Relaxed structures: BiCa on amorphous Al2O3

The learned potential PET-MAD made the oxide and the electrode by melting and quenching. DFT then relaxed the atoms toward forces of 0.1 eV/Å.

A periodic stack of oxide and electrode (Al58Bi16Ca15O87), relaxed in r2SCAN:
176
Lattice="10.5 0 0 0 10.5 0 0 0 26.6531" pbc="T T T"
O 8.772 2.557 0.236
O 0.787 6.76 0.282
Al 1.538 3.103 0.418
O 6.405 6.835 0.417
O 4.315 10.298 0.432
O 8.819 8.461 0.455
O 9.008 5.942 0.58
Al 8.313 10.253 0.554
O 3.235 2.559 0.768
Al 4.612 1.399 0.953
O 0.159 4.085 1.058
Al 5.101 5.881 1.106
O 1.721 9.495 1.128
O 0.838 1.565 1.414
O 3.467 6.452 1.444
Al 7.46 7.825 1.389
O 6.904 9.436 1.623
Al 10.448 5.723 1.682
Al 9.064 2.404 1.982
O 8.467 0.726 2.068
O 5.658 1.355 2.375
O 5.769 5.174 2.535
O 7.715 3.484 2.597
Al 1.923 9.551 2.841
Al 6.877 0.109 2.937
O 1.12 6.3 2.901
O 7.439 7.119 3.021
Al 7.65 5.234 3.121
Al 2.811 6.575 3.061
Al 0.925 1.37 3.202
O 9.407 5.534 3.293
O 2.62 0.582 3.43
Al 6.384 2.594 3.385
O 10.144 2.592 3.408
O 0.332 10.124 3.529
O 2.719 8.227 3.738
O 3.33 5.245 4.093
Al 5.161 5.07 4.204
O 6.094 9.485 4.221
O 7.204 1.33 4.339
O 5.096 3.287 4.368
Al 0.121 6.214 4.383
Al 6.656 7.814 4.44
O 7.037 4.917 4.785
O 5.245 6.787 4.786
O 1.364 2.045 5.065
Al 10.494 3.147 5.051
Al 2.576 0.812 5.216
O 0.415 7.781 5.188
Al 0.01 9.555 5.179
O 0.782 4.782 5.306
Al 2.357 8.275 5.56
Al 2.555 4.983 5.719
Al 5.325 10.126 5.748
O 4.228 1.073 5.801
O 8.992 2.857 5.943
O 1.681 9.895 5.851
O 9.093 10.238 5.939
Al 7.818 1.318 6.009
O 7.462 7.845 6.006
Al 4.857 2.747 6.058
O 4.139 8.86 6.15
Al 7.656 4.058 6.197
O 2.838 6.685 6.24
Al 4.567 7.169 6.391
O 6.554 2.72 6.581
O 3.723 3.999 6.588
O 6.731 10.489 6.752
Al 8.03 9.287 7.096
O 8.091 5.21 7.402
Al 7.277 6.759 7.515
O 5.532 6.437 7.591
O 8.022 8.092 8.392
Ca 4.215 5.009 8.923
Bi 9.855 0.925 9.141
Ca 9.133 4.241 9.183
Bi 1.178 6.051 9.639
Ca 2.083 9.205 9.995
Bi 4.681 1.879 10.325
Bi 5.295 9.246 10.335
Ca 8.496 8.038 10.609
Ca 1.492 2.664 10.972
Bi 6.555 4.801 11.071
Ca 7.406 1.116 11.696
Bi 10.405 10.288 12.066
Ca 1.15 6.864 12.832
Bi 3.961 8.617 12.991
Ca 4.382 2.788 13.489
Ca 8.67 4.329 13.644
Bi 5.61 6.099 13.746
Bi 1.403 3.903 13.858
Bi 8.423 7.471 14.16
Bi 7.124 1.883 14.963
Ca -0.001 1.321 15.267
Ca 6.098 9.384 15.321
Bi 0.776 8.675 15.636
Bi 3.248 0.427 15.791
Ca 1.953 5.551 16.641
Bi 5.14 6.729 17.183
Ca 8.592 6.463 17.524
Ca 5.528 3.094 17.584
Bi 10.247 3.342 17.833
Ca 2.74 8.82 18.165
Bi 2.432 1.942 18.322
O 1.968 6.668 18.911
O 7.898 4.952 19.314
O 9.6 7.652 19.306
O 4.735 4.657 19.502
O 5.95 2.186 19.687
Al 6.366 5.686 19.657
Al 3.49 6.037 19.683
Al 0.558 6.927 19.984
O 6.853 7.343 19.992
Al 9.257 4.237 20.222
O 7.326 9.735 20.339
Al 8.354 8.254 20.381
Al 6.428 0.739 20.599
Al 5.281 3.48 20.72
O 4.112 7.5 20.718
Al 5.708 8.494 20.776
O 0.009 5.43 20.87
O 4.952 10.161 21.021
O 2.684 5.457 21.251
O 1.238 7.928 21.321
O 6.074 4.971 21.496
O 8.945 3.463 21.729
O 4.413 2.644 21.995
O 8.956 7.847 22.025
O 6.851 1.587 22.078
Al 2.791 7.129 22.075
Al 1.193 5.042 22.151
O 6.273 7.941 22.389
Al 4.125 10.383 22.523
Al 5.782 6.235 22.677
O 2.635 0.863 22.832
Al 8.207 2.433 22.838
Al 0.054 7.749 22.886
Al 2.959 2.62 23.037
O 1.408 3.455 22.992
O 1.318 6.473 23.239
O 3.219 8.915 23.184
O 4.146 6.504 23.311
Al 5.561 2.185 23.406
Al 7.835 7.846 23.468
O 0.257 9.515 23.453
O 9.56 1.581 23.699
Al 1.87 10.049 23.732
O 5.199 0.472 23.789
O 7.878 9.598 23.989
O 6.926 6.289 24.065
O 7.04 2.705 24.201
Al 0.206 2.891 24.292
Al 9.424 10.399 24.326
O 4.067 2.947 24.364
Al 4.177 7.863 24.404
O 9.439 7.46 24.466
Al 6.352 10.088 24.844
O 9.914 4.274 24.856
O 5.564 8.586 25.031
O 2.054 10.216 25.428
O 1.091 2.118 25.609
Al 6.543 5.707 25.66
O 3.106 7.704 25.79
O 7.19 0.583 26.033
Al 7.168 2.51 26.013
Al 4.042 3.554 26.046
O 7.413 4.336 26.112
O 4.883 5.164 26.144
O 9.813 10.485 26.058
O 2.421 4.526 26.215
Al 9.741 7.259 26.186
Al 9.171 4.267 26.414
O 5.49 2.526 26.546
Al 0.904 0.512 26.608
Al 2.412 6.243 26.552
Al 3.026 9.321 26.61

A periodic stack of oxide and electrode (Al58Bi16Ca15O87), relaxed in r2SCAN:
176
Lattice="10.5 0 0 0 10.5 0 0 0 25.8765" pbc="T T T"
O 2.484 1.709 0.243
O 7.364 2.69 0.222
O 6.926 7.679 0.4
O 2.279 9.821 0.368
Al 2.214 7.988 0.63
Al 8.391 1.325 0.737
Al 0.446 10.048 0.81
O 4.118 7.935 0.868
O 5.253 3.729 1.075
Al 7.03 4.386 1.054
O 0.322 3.195 1.201
Al 1.424 4.698 1.3
O 2.119 6.473 1.554
O 0.566 8.395 1.575
Al 2.718 0.682 1.708
O 10.418 5.404 2.084
O 6.548 5.784 2.199
Al 7.261 7.378 2.168
O 1.01 0.534 2.288
O 8.764 0.991 2.358
Al 9.73 3.803 2.42
Al 4.188 3.492 2.468
O 8.003 3.945 2.489
Al 4.506 8.375 2.523
O 2.696 4.389 2.574
Al 0.062 7.073 2.636
O 3.727 1.826 2.819
O 3.696 9.889 2.853
O 6.219 8.621 2.971
O 8.823 7.394 3.077
Al 2.644 6.055 3.177
Al 10.169 1.074 3.376
O 4.091 6.959 3.569
Al 6.864 4.726 3.758
O 10.098 2.87 3.875
O 5.114 4.096 3.883
Al 4.171 0.639 4.043
O 1.245 6.732 4.035
O 5.932 0.633 4.619
Al 6.43 9.4 4.615
O 6.787 6.315 4.747
O 10.084 0.143 4.798
Al 8.532 7.027 4.912
O 7.411 3.388 4.959
O 9.207 5.381 5.047
Al 5.112 6.822 5.072
O 2.53 3.726 5.202
Al 9.177 3.661 5.189
O 7.881 8.793 5.302
Al 4.188 4.069 5.444
O 5.043 8.578 5.431
O 3.327 0.365 5.575
Al 6.509 2.055 5.708
Al 1.062 6.93 5.809
O 10.007 7.779 5.869
Al 9.451 9.507 5.887
O 4.394 5.662 6.141
O 4.886 2.626 6.257
O 2.425 7.932 6.37
Al 3.614 9.236 6.406
Al 1.412 3.626 6.507
O 10.116 3.063 6.611
O 1.182 5.438 6.882
Al 3.61 1.509 7.005
O 7.504 1.865 7.107
O 9.343 10.332 7.425
Al 9.203 1.607 7.561
O 2.274 2.512 7.604
Ca 3.113 6.421 8.024
Ca 10.015 5.056 8.484
Bi 4.54 10.141 8.818
Ca 6.381 2.531 9.187
Ca 8.591 9.523 9.44
Ca 2.068 1.636 9.854
Bi 9.433 2.305 10.161
Bi 5.089 5.807 10.41
Bi 8.179 6.209 10.703
Bi 0.863 8.961 10.82
Bi 1.491 5.909 10.892
Bi 4.309 3.077 11.691
Ca 3.762 7.999 12.394
Bi 7.011 9.006 12.448
Ca 9.653 0.582 12.881
Bi 2.299 0.232 12.979
Ca 6.394 5.428 13.379
Ca 9.823 7.082 13.364
Bi 9.076 3.618 13.762
Ca 2.162 4.456 13.794
Ca 5.679 1.231 14.005
Bi 8.163 9.458 15.307
Bi 4.081 6.77 15.452
Bi 2.985 2.06 15.679
Bi 0.961 6.504 16.067
Ca 1.701 9.483 16.055
Bi 7.75 2.469 16.231
Bi 7.968 6.114 16.305
Ca 0.104 3.655 16.832
Ca 5.113 4.258 17.003
Ca 5.949 8.53 17.392
Al 2.932 1.13 18.129
O 2.014 10.15 18.371
O 7.728 8.536 18.81
O 4.461 1.689 18.919
O 7.445 0.878 18.974
O 9.886 0.732 19.106
O 10.065 3.487 19.108
Al 8.809 2.174 19.176
O 5.123 9.68 19.237
O 2.111 2.249 19.266
O 4.78 4.299 19.252
Al 8.562 9.961 19.36
Al 5.795 0.77 19.577
Al 7.564 6.961 19.577
Al 0.76 10.246 19.565
Al 3.681 3.037 19.826
O 5.656 7.051 19.842
O 10.215 8.851 19.846
Al 1.01 3.36 20.051
O 7.368 5.179 20.258
Al 5.6 5.349 20.318
O 2.364 4.461 20.406
Al 4.84 8.509 20.454
O 8.39 2.513 20.989
O 6.052 1.305 21.225
O 8.33 10.002 21.189
O 1.162 0.049 21.346
O 8.144 7.411 21.301
O 3.333 8.629 21.397
Al 9.473 8.58 21.399
Al 8.294 4.243 21.456
O 3.966 2.861 21.618
O 0.715 2.787 21.72
Al 3.314 4.482 21.873
Al 7.77 1.04 21.997
O 4.884 5.331 21.973
O 5.685 8.904 21.97
Al 1.82 9.096 22.126
O 9.717 4.939 22.249
Al 0.48 1.24 22.516
O 0.344 8.17 22.501
Al 7.08 8.068 22.574
Al 5.161 1.937 22.683
Al 0.589 4.102 22.893
O 7.427 4.367 23.021
Al 4.262 9.421 23.002
O 9.366 0.782 23.078
O 2.164 4.955 23.101
O 4.109 0.684 23.37
O 6.703 1.052 23.501
Al 5.804 5.068 23.572
O 6.587 6.78 23.725
O 2.555 9.413 23.674
O 8.201 8.71 23.782
O 1.419 1.489 23.963
O 5.219 3.338 24.019
Al 8.861 4.739 24.121
Al 0.273 7.69 24.238
O 10.25 3.598 24.376
O 9.531 6.467 24.478
O 5.25 9.022 24.488
Al 9.087 10.223 24.509
Al 2.765 0.522 24.695
Al 2.728 5.59 24.697
O 4.472 5.995 24.719
Al 6.165 0.031 24.874
O 1.814 7.122 24.932
Al 7.919 7.075 24.926
O 10.374 9.155 25.113
Al 5.255 7.505 25.42
Al 0.868 2.477 25.511
O 7.695 5.229 25.492
Al 5.599 2.593 25.621
O 2.048 4.312 25.611
O 7.738 10.451 25.681
O 10.036 0.986 25.822
O 5.082 0.964 25.858

A periodic stack of oxide and electrode (Al58Bi16Ca15O87), relaxed in r2SCAN:
176
Lattice="10.5 0 0 0 10.5 0 0 0 26.2741" pbc="T T T"
O 7.999 8.255 0.24
O 0.528 1.007 0.489
O 5.911 10.453 0.483
O 8.032 1.936 0.659
O 5.388 7.241 0.763
Al 6.401 5.749 0.863
Al 9.273 7.164 0.925
Al 6.358 8.753 0.94
Al 3.609 6.283 1.215
Al 2.13 1.412 1.348
Al 9.576 1.572 1.335
O 4.919 4.873 1.466
Al 1.76 8.84 1.522
O 7.893 6.261 1.819
O 0.324 7.736 1.835
Al 6.922 0.798 1.869
O 2.925 2.739 2.218
O 3.09 7.838 2.237
O 2.291 5.396 2.336
O 5.84 2.049 2.414
O 2.051 10.422 2.375
Al 4.714 3.324 2.462
O 8.69 0.551 2.593
O 6.6 9.418 2.601
O 10.39 2.461 2.672
Al 1.034 6.469 2.978
O 10.073 5.545 3.246
Al 2.436 3.93 3.435
Al 8.344 5.916 3.46
Al 9.806 1.035 3.856
Al 9.977 3.752 3.942
O 4.108 4.078 4.023
Al 3.441 7.893 4.013
Al 2.075 0.132 4.152
O 8.211 4.301 4.2
Al 6.59 8.749 4.224
O 7.88 7.357 4.397
O 5.153 7.609 4.444
O 1.798 7.143 4.484
O 1.145 4.122 4.626
O 0.352 10.314 4.653
O 2.516 1.636 4.785
O 3.183 9.447 4.817
O 9.683 2.278 5.029
O 6.586 10.044 5.532
Al 4.513 4.267 5.783
O 6.113 5.093 5.823
Al 7.628 4.246 5.908
O 5.147 2.371 5.957
Al 5.35 6.842 6.131
Al 8.398 7.097 6.124
Al 3.458 1.869 6.22
Al 1.087 7.248 6.154
O 9.907 7.981 6.157
Al 6.47 1.276 6.369
Al 1.396 4.144 6.409
O 3.92 5.896 6.422
Al 0.006 9.672 6.353
O 7.734 2.572 6.598
O 3.023 3.531 6.643
O 8.708 5.458 6.607
Al 3.221 9.443 6.675
Al 9.5 2.105 6.797
O 6.886 7.633 6.792
O 1.569 8.858 6.799
O 4.594 8.435 6.973
O 1.23 5.791 7.072
O 9.614 0.39 7.207
O 3.434 0.527 7.319
O 0.15 3.306 7.269
Al 6.175 9.202 7.307
O 6.36 0.373 7.902
Ca 9.983 5.185 8.538
Ca 3.327 5.753 8.635
Ca 8.166 0.223 9.396
Ca 4.398 0.59 9.555
Bi 5.799 3.497 9.896
Bi 6.071 8.106 10.17
Bi 2.081 3.254 10.315
Bi 9.819 8.02 10.422
Bi 2.74 8.307 10.505
Bi 9.115 3.029 10.6
Ca 0.894 0.363 11.426
Ca 7.695 5.738 11.529
Bi 4.155 4.433 12.288
Ca 1.141 5.884 12.329
Bi 6.588 10.143 12.315
Ca 6.733 2.637 13.16
Ca 4.592 7.527 13.414
Bi 3.732 0.084 13.567
Ca 8.967 8.61 13.717
Bi 9.671 3.598 14.342
Bi 0.517 0.326 14.484
Bi 7.562 5.993 14.749
Ca 2.575 3.006 14.858
Bi 2.322 6.247 15.547
Ca 8.582 1.205 16.195
Bi 6.218 3.282 16.442
Bi 4.669 0.668 16.481
Bi 6.763 8.874 16.559
Ca 2.166 9.211 16.596
Ca 9.909 5.671 16.946
Ca 4.921 6.032 17.546
O 8.906 1.014 18.407
Al 8.094 9.949 18.893
O 2.073 9.419 19.047
Al 7.772 2.196 19.121
O 9.118 6.147 19.134
O 9.822 9.19 19.118
O 6.338 6.081 19.402
O 3.113 6.457 19.492
O 4.333 1.33 19.7
O 1.025 1.631 19.731
O 6.63 3.499 19.744
Al 0.629 10.248 19.684
O 6.922 0.625 19.77
O 9.016 3.409 19.795
Al 7.778 5.008 19.815
Al 3.085 8.198 19.821
O 4.827 8.79 19.772
O 3.287 3.574 20.005
Al 9.281 7.709 19.952
Al 5.036 2.97 20.121
Al 6.173 7.632 20.149
Al 2.721 1.855 20.192
O 7.692 8.51 20.165
Al 5.356 10.473 20.237
Al 0.036 2.994 20.539
Al 2.588 5.137 20.538
O 0.808 4.674 20.843
O 10.349 7.392 21.424
O 0.559 10.019 21.443
O 8.184 5.583 21.544
O 2.705 8.046 21.565
Al 10.018 5.679 21.784
O 2.685 1.302 21.876
O 5.1 2.784 21.881
O 5.725 7.308 21.884
O 5.104 10.436 21.973
O 3.506 5.382 22.122
O 0.068 2.371 22.217
Al 3.988 7.091 22.422
Al 1.092 8.446 22.374
Al 1.142 0.775 22.602
Al 6.964 6.259 22.746
Al 4.265 1.424 22.774
Al 4.599 4.13 22.953
O 5.89 5.123 23.443
O 10.18 5.077 23.441
Al 5.257 9.491 23.496
O 1.584 9.721 23.643
O 3.612 2.928 23.794
Al 10.461 3.239 23.836
O 1.399 7.178 23.809
O 4.072 8.127 23.884
O 8.118 6.818 24.009
O 6.797 9.188 24.093
O 4.452 0.383 24.253
O 1.016 1.564 24.305
O 8.904 3.409 24.692
Al 8.243 8.573 24.726
Al 8.782 5.305 24.814
Al 2.534 8.137 24.827
O 9.682 9.537 24.816
Al 2.393 2.604 24.96
O 1.323 4.015 24.961
Al 1.104 5.828 25
Al 0.669 10.348 25.187
O 5.904 2.471 25.329
Al 7.449 3.059 25.691
Al 4.962 1.118 25.764
O 10.008 6.117 25.917
O 7.368 4.862 25.958
O 2.585 6.571 25.968
O 1.883 9.24 26.099
O 3.2 1.605 26.21

A periodic stack of oxide and electrode (Al58Bi16Ca15O87), relaxed in r2SCAN:
176
Lattice="10.5 0 0 0 10.5 0 0 0 25.9942" pbc="T T T"
Al 2.271 4.109 0.045
O 8.23 0.155 0.189
O 7.94 2.893 0.194
Al 4.931 4.83 0.492
Al 7.769 6.787 0.508
O 5.29 3.061 0.797
O 6.483 5.582 0.933
O 4.385 0.562 1.235
O 3.32 4.985 1.206
Al 0.643 2.107 1.388
Al 2.716 10.088 1.389
O 1.171 3.771 1.506
O 7.076 8.2 1.5
Al 6.852 2.923 1.649
O 3.676 8.476 1.793
Al 8.47 0.466 1.872
O 2.034 1.216 2.063
O 1.139 6.479 2.089
Al 5.393 8.174 2.106
O 1.298 9.22 2.13
O 6.912 1.255 2.322
O 8.555 6.424 2.302
O 9.736 1.648 2.379
O 9.141 9.57 2.617
Al 5.309 0.605 2.724
Al 2.158 4.968 2.693
Al 2.279 7.758 2.757
Al 7.075 5.596 3.03
Al 10.224 6.152 3.039
Al 8.202 8.184 3.01
O 6.836 3.897 3.104
O 5.695 6.746 3.174
O 5.651 9.485 3.293
Al 2.646 1.995 3.53
O 3.069 6.335 3.612
Al 0.262 9.249 3.639
O 3.022 3.706 3.718
O 4.166 1.167 3.946
O 0.462 4.916 4.017
O 9.841 7.628 4.003
Al 9.943 1.6 4.153
O 1.867 8.631 4.392
O 1.158 1.93 4.496
Al 4.557 6.444 4.489
O 7.514 8.244 4.7
O 8.469 2.209 4.761
O 7.762 5.657 4.781
O 10.063 10.434 4.816
Al 5.95 9.006 4.989
O 5.066 4.966 5.316
Al 3.522 4.057 5.428
Al 6.854 4.101 5.356
O 4.529 7.968 5.412
Al 8.82 7.186 5.512
O 5.937 2.494 5.589
O 6.156 0.045 5.785
Al 4.553 1.164 5.788
Al 7.319 1.407 5.781
Al 0.612 4.904 5.785
Al 2.865 8.753 5.847
O 3.209 2.436 6.115
Al 1.464 2.039 6.267
O 2.319 5.032 6.272
O 10.115 6.23 6.41
O 3.51 10.306 6.362
O 0.192 3.297 6.519
Al 9.88 10.319 6.623
O 9.453 8.589 6.712
O 7.837 3.878 6.895
O 0.862 0.644 7.082
O 8.541 1.028 7.083
O 1.892 8.084 7.193
Al 9.179 2.834 7.438
Al 0.2 7.573 7.563
Ca 2.778 5.819 8.501
Ca 2.449 10.241 8.508
Bi 5.143 2.819 8.707
Ca 7.643 5.098 8.879
Ca 7.376 0.032 9.126
Bi 9.944 2.939 10.13
Bi 10.385 6.739 10.129
Bi 10.267 10.056 10.253
Bi 2.626 2.992 10.41
Bi 3.856 8.091 10.602
Bi 6.936 7.703 10.755
Bi 6.87 2.6 11.164
Ca 4.843 5.08 11.783
Ca 4.188 0.612 11.854
Ca 8.698 5.495 12.61
Ca 1.358 8.436 12.62
Ca 8.306 10.266 12.827
Bi 2.477 5.708 14.01
Ca 5.041 7.897 14.159
Bi 9.121 2.735 14.366
Bi 2.686 0.13 14.711
Bi 5.812 1.033 14.791
Bi 6.645 4.583 14.923
Bi 9.559 8.025 15.004
Ca 3.772 3.308 15.63
Ca 0.029 5.17 16.016
Ca 10.172 0.445 16.421
Bi 7.181 9.498 16.485
Bi 3.438 6.259 16.927
Ca 3.966 9.463 17.381
Ca 7.019 6.389 17.579
O 9.667 5.568 18.06
O 10.477 0.494 18.783
Al 10.309 7.017 18.92
O 2.937 0.36 18.994
Al 9.012 4.329 19.237
O 7.271 4.806 19.158
O 1.185 8.273 19.252
Al 1.335 10.069 19.386
O 0.016 3.263 19.48
O 8.838 7.769 19.464
O 8.165 2.558 19.578
Al 9.67 1.7 19.767
O 5.025 2.846 19.758
Al 3.632 1.727 19.904
O 0.893 5.913 20.065
O 6.223 7.266 20.053
O 2.701 3.218 20.306
Al 6.678 3.195 20.299
Al 1.233 4.126 20.369
Al 2.159 7.189 20.482
O 3.551 5.867 20.576
Al 7.626 8.379 20.559
Al 7.33 5.848 20.692
O 3.578 8.379 20.709
Al 4.228 4.205 20.817
O 9.036 5.228 20.858
Al 4.783 7.086 21.117
O 7.357 9.945 21.113
O 1.55 10.328 21.16
O 6.087 4.692 21.278
O 4.069 0.903 21.487
O 9.563 1.139 21.494
Al 3.239 9.852 21.602
Al 10.422 5.972 21.818
O 6.631 2.063 21.906
O 7.79 7.21 21.928
Al 7.841 0.762 22.078
O 0.765 4.373 22.068
O 1.187 7.402 22.063
Al 0.491 0.571 22.356
O 4.354 3.599 22.538
Al 4.98 1.954 22.656
O 5.078 6.666 22.752
O 1.203 1.907 23.31
O 3.173 9.226 23.252
Al 5.263 5.05 23.372
O 9.66 6.114 23.427
Al 0.452 3.493 23.543
Al 7.948 6.684 23.556
Al 1.494 8.412 23.58
O 0.664 10.019 23.744
O 8.058 0.431 23.825
O 7.081 5.135 24
O 9.284 3.092 24.095
O 4.658 1.204 24.272
Al 4.165 9.922 24.563
Al 1.49 0.925 24.832
O 1.059 4.591 24.83
O 4.393 4.787 24.87
O 7.894 7.826 24.942
Al 8.251 4.233 25.026
Al 0.1 6.116 24.959
O 1.126 7.463 24.95
Al 7.376 9.597 25.001
Al 8.84 1.546 25.136
O 5.672 9.345 25.084
O 2.629 2.406 25.619
O 2.667 10.262 25.576
O 0.087 1.45 25.816
O 9.074 5.628 25.845
Al 4.282 1.85 25.954

A periodic stack of oxide and electrode (Al58Bi16Ca15O87), relaxed in r2SCAN:
176
Lattice="10.5 0 0 0 10.5 0 0 0 25.153" pbc="T T T"
O 7.496 8.536 0.113
Al 2.17 2.574 0.22
Al 9.788 3.511 0.373
O 1.871 6.192 0.492
Al 0.21 6.596 0.646
O 6.802 5.757 0.726
O 0.962 3.483 1.093
O 8.922 2.07 1.206
O 4.09 4.93 1.185
O 6.154 3.114 1.268
O 9.733 5.224 1.271
O 2.753 9.633 1.271
O 6.489 0.298 1.48
Al 9.886 0.567 1.512
Al 4.718 10.259 1.471
Al 7.257 1.831 1.807
O 3.111 2.446 1.844
Al 7.211 9.147 1.775
Al 2.75 5.817 1.916
O 0.29 7.943 1.903
O 5.416 8.665 1.974
O 0.894 1.136 2.127
Al 4.6 3.447 2.076
Al 1.848 8.622 2.393
O 8.895 9.804 2.35
Al 6.933 6.075 2.455
O 3.027 7.37 2.749
O 7.758 7.636 2.673
Al 1.422 3.144 2.82
Al 2.389 0.782 3.04
Al 9.515 4.929 2.999
O 4.175 0.416 3.081
Al 9.424 8.121 3.139
O 7.79 4.729 3.218
O 2.165 4.846 3.293
Al 4.671 7.76 3.301
O 7.456 1.978 3.512
O 5.49 6.216 3.458
O 10.325 3.524 3.635
O 5.253 3.618 3.704
O 9.816 6.418 3.774
O 1.642 9.736 3.76
O 1.989 2.088 4.197
Al 7.066 3.558 4.35
Al 4.822 0.133 4.739
O 4.798 8.835 4.698
Al 4.832 4.963 4.847
O 9.76 0.833 4.893
O 9.903 8.545 4.871
Al 7.963 1.142 5.059
Al 2.309 5.384 5.073
Al 0.428 9.97 5.103
Al 10.103 2.605 5.157
O 3.766 6.428 5.266
O 6.304 0.732 5.408
Al 9.964 6.816 5.495
O 8.341 2.867 5.576
O 3.361 4.029 5.593
O 3.615 0.867 5.809
O 6.323 4.572 5.756
Al 2.519 2.46 5.927
O 0.956 6.002 5.899
Al 4.569 7.783 6.137
O 0.797 2.989 6.349
O 8.784 6.04 6.499
O 1.294 10.125 6.586
O 6.008 7.179 6.851
Al 7.1 5.816 6.953
Ca 5.902 2.393 7.231
Al 2.977 10.317 7.174
O 3.862 8.82 7.315
Ca 0.175 4.821 7.77
Bi 7.7 0.009 8.361
Ca 0.35 0.319 8.513
Bi 3.114 1.966 8.871
Ca 5.319 8.116 9.063
Bi 0.909 7.641 9.315
Bi 6.587 5.006 9.532
Bi 3.113 5.716 10.234
Bi 8.99 1.64 10.621
Ca 5.804 1.838 10.804
Bi 9.604 5.546 10.75
Ca 8.862 8.729 11.046
Ca 1.286 3.166 11.376
Bi 5.846 9.317 12.259
Ca 2.629 8.152 12.378
Ca 6.307 6.053 12.496
Bi 4.001 3.638 13.138
Ca 8.521 0.522 13.566
Bi 1.487 0.667 13.656
Bi 8.66 3.784 14.075
Bi 10.362 8.597 14.214
Ca 4.692 0.775 14.491
Bi 4.125 6.255 14.748
Ca 1.83 3.923 15.629
Bi 7.318 1.583 16.135
Ca 6.374 4.639 16.198
Bi 9.583 5.741 16.169
Ca 2.056 7.963 16.479
Bi 2.37 0.77 16.629
Ca 9.9 10.377 17.287
O 2.306 4.09 17.897
O 3.669 8.466 18.007
O 6.735 5.072 18.404
Al 8.52 4.616 18.514
Al 5.153 9.201 18.548
O 6.672 10.151 18.518
Al 1.449 2.671 18.6
O 9.329 8.556 18.713
O 1.483 7.152 18.833
O 6.202 7.725 18.759
Al 2.263 5.508 18.864
Al 6.995 1.441 19.104
O 8.05 2.958 19.128
O 10.485 3.632 19.092
Al 7.64 8.745 19.1
O 0.275 1.179 19.224
Al 5.683 6.109 19.268
O 3.899 5.966 19.511
Al 10.318 7.371 19.586
O 9.413 5.82 19.707
Al 2.967 8.328 19.652
Al 9.465 2.228 19.897
O 5.5 1.726 19.96
O 2.477 2.044 20.1
O 4.432 9.528 20.126
O 8.387 0.748 20.23
O 1.787 9.521 20.22
Al 1.37 0.684 20.506
O 1.712 5.053 20.55
Al 10.471 4.657 20.692
Al 4.107 2.323 20.757
O 7.536 8.671 20.851
O 6.053 6.071 21.069
Al 3.234 5.574 21.281
O 2.894 7.546 21.334
O 9.979 3.056 21.393
O 4.388 3.99 21.363
O 0.094 7.71 21.375
Al 5.069 10.214 21.602
Al 8.268 10.202 21.717
Al 6.554 7.606 21.831
Al 1.423 8.847 21.867
Al 5.99 4.525 22.014
O 0.777 0.184 22.135
O 7.41 3.461 22.063
O 6.613 0.289 22.165
O 4.119 1.167 22.229
O 9.771 5.36 22.34
O 5.175 8.562 22.428
Al 9.403 7.091 22.693
Al 7.214 1.826 22.779
O 8.999 9.001 22.816
O 8.813 1.121 22.911
Al 9.198 3.733 22.861
O 3.26 5.855 23.026
O 7.5 6.905 23.142
Al 3.743 7.636 23.095
O 2.442 8.89 23.465
Al 0.03 1.073 23.583
O 5.654 4.814 23.746
Al 4.478 1.821 23.881
O 10.459 2.857 23.967
O 6.146 2.299 24.053
O 3.487 3.245 24.376
O 9.964 7.387 24.431
O 1.735 1.093 24.484
O 8.366 3.961 24.485
Al 4.036 5.21 24.487
O 4.746 7.098 24.547
Al 9.067 8.956 24.534
Al 6.541 7.062 24.687
Al 2.641 10.127 24.728
O 4.272 0.377 24.941
Al 6.692 4.033 24.957
O 9.995 10.376 25.01
